Relaxed structures: Cs2TeCl4I2

In Cs2TeCl4I2, every Cs atom was replaced by Na, K or Rb. Each began in the structure of Cs2TeCl4I2, and the atoms and the lattice relaxed within its symmetry.

Cs2TeCl4I2 (started in I4/m), relaxed in r2SCAN-L (VASP):
{"group": "I4/mmm", "cell": {"a": 7.977, "c": 10.387}, "sites": [["Cl", "8h", 0.2269, 0.2269, 0], ["Cs", "4d", 0, 0.5, 0.25], ["I", "4e", 0, 0, 0.2833], ["Te", "2a", 0, 0, 0]]}

Na2TeCl4I2 (I4/m), unstable to distortion according to a learned potential, relaxed in PBEsol (our DFT code):
{"group": "I4/m", "cell": {"a": 7.981, "c": 9.177}, "sites": [["Cl", "8h", 0.0819, 0.6899, 0], ["I", "4e", 0, 0, 0.3199], ["Na", "4d", 0, 0.5, 0.25], ["Te", "2a", 0, 0, 0]]}

Na2TeCl4I2 (I4/m), unstable to distortion according to a learned potential, relaxed in r2SCAN-L (VASP):
{"group": "I4/m", "cell": {"a": 7.882, "c": 9.347}, "sites": [["Cl", "8h", 0.0878, 0.6871, 0], ["I", "4e", 0, 0, 0.3132], ["Na", "4d", 0, 0.5, 0.25], ["Te", "2a", 0, 0, 0]]}

K2TeCl4I2 (I4/m), relaxed in r2SCAN (our DFT code):
{"group": "I4/m", "cell": {"a": 7.634, "c": 10.794}, "sites": [["Cl", "8h", 0.1428, 0.6969, 0], ["I", "4e", 0, 0, 0.2732], ["K", "4d", 0, 0.5, 0.25], ["Te", "2a", 0, 0, 0]]}

K2TeCl4I2 (I4/m), relaxed in PBEsol (our DFT code):
{"group": "I4/m", "cell": {"a": 7.57, "c": 10.588}, "sites": [["Cl", "8h", 0.1464, 0.6968, 0], ["I", "4e", 0, 0, 0.2762], ["K", "4d", 0, 0.5, 0.25], ["Te", "2a", 0, 0, 0]]}

K2TeCl4I2 (I4/m), relaxed in r2SCAN-L (VASP):
{"group": "I4/m", "cell": {"a": 7.509, "c": 10.786}, "sites": [["Cl", "8h", 0.1495, 0.6945, 0], ["I", "4e", 0, 0, 0.2733], ["K", "4d", 0, 0.5, 0.25], ["Te", "2a", 0, 0, 0]]}

Rb2TeCl4I2 (I4/m), relaxed in r2SCAN (our DFT code):
{"group": "I4/m", "cell": {"a": 7.742, "c": 10.968}, "sites": [["Cl", "8h", 0.1615, 0.7115, 0], ["I", "4e", 0, 0, 0.2693], ["Rb", "4d", 0, 0.5, 0.25], ["Te", "2a", 0, 0, 0]]}

Rb2TeCl4I2 (I4/m), relaxed in r2SCAN-L (VASP):
{"group": "I4/m", "cell": {"a": 7.637, "c": 10.888}, "sites": [["Cl", "8h", 0.1656, 0.709, 0], ["I", "4e", 0, 0, 0.2712], ["Rb", "4d", 0, 0.5, 0.25], ["Te", "2a", 0, 0, 0]]}

Rb2TeCl4I2 (I4/m), held on the lattice of Cs2TeCl4I2, relaxed in r2SCAN (our DFT code):
{"group": "I4/m", "cell": {"a": 8.038, "c": 10.531}, "sites": [["Cl", "8h", 0.1523, 0.7197, 0], ["I", "4e", 0, 0, 0.2803], ["Rb", "4d", 0, 0.5, 0.25], ["Te", "2a", 0, 0, 0]]}

Rb2TeCl4I2 (I4/m), held on the lattice of Cs2TeCl4I2, relaxed in r2SCAN-L (VASP):
{"group": "I4/m", "cell": {"a": 7.973, "c": 10.397}, "sites": [["Cl", "8h", 0.1554, 0.7186, 0], ["I", "4e", 0, 0, 0.2837], ["Rb", "4d", 0, 0.5, 0.25], ["Te", "2a", 0, 0, 0]]}
